Relaxed structures from a DFT study of Zr on Ga's site in GaAs (F-43m)

They can include metastable forms, forms that only their symmetry keeps from distorting, and reference structures, such as a clean host or a free molecule. Many lattices were held, and may come from another functional. Learned potentials proposed many of the starting structures, and made any amorphous part.

A supercell with the defect (108 As, 107 Ga and 1 Zr atoms, charge +1), relaxed in r2SCAN:
216
Lattice="0 0 -17.0037 17.0042 0 0 0 -17.0043 0" pbc="T T T"
Ga 14.126 -14.127 -16.984
Ga 11.324 -11.325 -17
Ga 5.681 -5.681 -16.999
Ga 2.879 -2.879 -16.985
Zr 0.009 -0.01 -16.992
As 7.088 -15.586 -15.586
As 12.74 -15.584 -15.586
As 9.916 -12.75 -15.587
As 4.269 -12.734 -15.581
As 15.584 -12.741 -15.586
As 1.417 -9.916 -15.586
As 7.088 -9.915 -15.584
As 12.75 -9.916 -15.586
As 4.253 -7.087 -15.586
As 9.915 -7.088 -15.584
As 15.586 -7.088 -15.586
As 1.418 -4.262 -15.585
As 7.087 -4.253 -15.586
As 12.733 -4.27 -15.581
As 4.263 -1.419 -15.586
As 9.916 -1.418 -15.587
As 1.498 -15.5 -15.507
As 15.499 -1.498 -15.505
Ga 5.677 -14.169 -14.169
Ga 11.326 -14.162 -14.163
Ga 2.835 -11.327 -14.169
Ga 8.502 -11.334 -14.167
Ga 14.162 -11.327 -14.163
Ga 0 -8.502 -14.166
Ga 5.67 -8.502 -14.166
Ga 11.334 -8.502 -14.166
Ga 2.841 -5.677 -14.162
Ga 8.502 -5.67 -14.167
Ga 14.17 -5.677 -14.169
Ga 5.677 -2.841 -14.162
Ga 11.327 -2.835 -14.169
Ga 8.502 0 -14.166
Ga 14.123 -16.98 -14.124
Ga 16.981 -14.122 -14.124
Ga 0.018 -2.88 -14.124
Ga 2.88 -0.019 -14.126
As 9.916 -15.586 -12.75
As 7.086 -12.751 -12.751
As 12.751 -12.751 -12.751
As 4.253 -9.918 -12.751
As 9.918 -9.918 -12.751
As 15.586 -9.916 -12.751
As 1.418 -7.088 -12.75
As 7.085 -7.085 -12.752
As 12.751 -7.086 -12.751
As 4.253 -4.253 -12.751
As 9.918 -4.253 -12.751
As 7.088 -1.418 -12.751
As 4.27 -15.582 -12.734
As 15.585 -15.585 -12.741
As 1.423 -12.734 -12.734
As 15.581 -4.271 -12.734
As 1.419 -1.418 -12.743
As 12.734 -1.422 -12.735
Ga 11.324 -17 -11.323
Ga 2.835 -14.17 -11.328
Ga 8.502 -14.168 -11.333
Ga 14.162 -14.162 -11.326
Ga 5.67 -11.335 -11.334
Ga 11.334 -11.334 -11.333
Ga 17 -11.324 -11.323
Ga 2.838 -8.502 -11.333
Ga 8.502 -8.502 -11.334
Ga 14.168 -8.502 -11.333
Ga 0.005 -5.681 -11.323
Ga 5.671 -5.671 -11.333
Ga 11.335 -5.67 -11.334
Ga 2.841 -2.841 -11.327
Ga 8.502 -2.838 -11.333
Ga 14.169 -2.835 -11.328
Ga 0.001 0 -11.324
Ga 5.681 -0.005 -11.323
As 1.417 -15.586 -9.916
As 7.089 -15.585 -9.915
As 12.75 -15.586 -9.916
As 4.252 -12.751 -9.918
As 9.918 -12.752 -9.918
As 15.586 -12.75 -9.916
As 1.419 -9.915 -9.915
As 7.085 -9.919 -9.919
As 12.751 -9.918 -9.919
As 4.252 -7.085 -9.918
As 9.918 -7.085 -9.919
As 15.585 -7.089 -9.915
As 1.418 -4.253 -9.916
As 7.085 -4.252 -9.919
As 12.751 -4.253 -9.918
As 4.253 -1.418 -9.917
As 9.915 -1.419 -9.916
As 15.586 -1.417 -9.916
Ga 0 -14.167 -8.502
Ga 5.671 -14.168 -8.502
Ga 11.333 -14.167 -8.501
Ga 2.837 -11.334 -8.502
Ga 8.502 -11.335 -8.502
Ga 14.167 -11.333 -8.501
Ga 0 -8.503 -8.501
Ga 5.67 -8.502 -8.502
Ga 11.335 -8.502 -8.502
Ga 2.837 -5.67 -8.502
Ga 8.502 -5.67 -8.502
Ga 14.168 -5.671 -8.502
Ga 0 -2.838 -8.502
Ga 5.67 -2.837 -8.502
Ga 11.334 -2.837 -8.502
Ga 2.838 0 -8.502
Ga 8.503 0 -8.501
Ga 14.167 0 -8.502
As 4.253 -15.586 -7.088
As 9.916 -15.585 -7.088
As 15.586 -15.586 -7.088
As 1.417 -12.75 -7.088
As 7.085 -12.751 -7.086
As 12.751 -12.751 -7.086
As 4.252 -9.918 -7.086
As 9.918 -9.918 -7.086
As 15.585 -9.916 -7.088
As 1.419 -7.088 -7.089
As 7.085 -7.085 -7.086
As 12.751 -7.085 -7.086
As 4.253 -4.253 -7.086
As 9.918 -4.252 -7.086
As 15.586 -4.254 -7.088
As 1.417 -1.417 -7.089
As 7.088 -1.419 -7.089
As 12.75 -1.418 -7.088
Ga 5.681 -17 -5.681
Ga 2.841 -14.163 -5.678
Ga 8.503 -14.167 -5.671
Ga 14.169 -14.169 -5.676
Ga 0.004 -11.325 -5.679
Ga 5.671 -11.334 -5.67
Ga 11.335 -11.335 -5.669
Ga 2.837 -8.502 -5.67
Ga 8.502 -8.502 -5.67
Ga 14.167 -8.503 -5.671
Ga 5.67 -5.669 -5.669
Ga 11.334 -5.671 -5.671
Ga 17 -5.681 -5.68
Ga 2.835 -2.835 -5.677
Ga 8.502 -2.837 -5.67
Ga 14.162 -2.841 -5.678
Ga 0.001 0 -5.68
Ga 11.325 -0.004 -5.68
As 1.419 -15.585 -4.263
As 7.088 -15.586 -4.254
As 12.736 -15.581 -4.268
As 4.252 -12.751 -4.253
As 9.918 -12.751 -4.253
As 15.581 -12.737 -4.267
As 1.417 -9.916 -4.254
As 7.085 -9.918 -4.253
As 12.751 -9.918 -4.253
As 4.253 -7.086 -4.253
As 9.918 -7.085 -4.253
As 15.586 -7.088 -4.254
As 1.422 -4.269 -4.27
As 7.086 -4.253 -4.253
As 12.751 -4.253 -4.253
As 4.27 -1.423 -4.27
As 9.916 -1.418 -4.254
As 15.585 -1.419 -4.264
Ga 2.88 -16.982 -2.881
Ga 0.019 -14.128 -2.877
Ga 16.982 -2.879 -2.88
Ga 14.128 -0.02 -2.879
Ga 5.678 -14.162 -2.842
Ga 11.328 -14.169 -2.836
Ga 2.841 -11.326 -2.842
Ga 8.503 -11.333 -2.837
Ga 14.169 -11.328 -2.835
Ga 0 -8.502 -2.837
Ga 5.671 -8.501 -2.837
Ga 11.334 -8.503 -2.837
Ga 2.835 -5.677 -2.835
Ga 8.502 -5.671 -2.837
Ga 14.163 -5.678 -2.842
Ga 5.676 -2.835 -2.835
Ga 11.326 -2.842 -2.842
Ga 8.502 0 -2.838
As 15.515 -15.516 -1.489
As 1.497 -1.496 -1.503
As 4.264 -15.585 -1.42
As 9.916 -15.586 -1.419
As 1.418 -12.742 -1.42
As 7.087 -12.75 -1.419
As 12.736 -12.736 -1.423
As 4.253 -9.916 -1.418
As 9.916 -9.916 -1.419
As 15.586 -9.916 -1.418
As 1.417 -7.088 -1.418
As 7.089 -7.089 -1.419
As 12.75 -7.088 -1.418
As 4.27 -4.27 -1.423
As 9.916 -4.254 -1.418
As 15.585 -4.263 -1.419
As 7.088 -1.418 -1.418
As 12.741 -1.418 -1.421
Ga 8.502 -14.167 -0.001
Ga 2.881 -14.124 -0.024
Ga 0.001 -11.324 -0.001
Ga 5.681 -11.324 -0.005
Ga 2.838 -8.502 0
Ga 8.503 -8.503 0
Ga 14.167 -8.502 0
Ga 0 -5.68 0.001
Ga 11.323 -5.681 -0.005
Ga 14.122 -2.88 -0.023
Ga 8.502 -2.838 0
Ga 5.681 0 0
Ga 11.324 0 -0.001
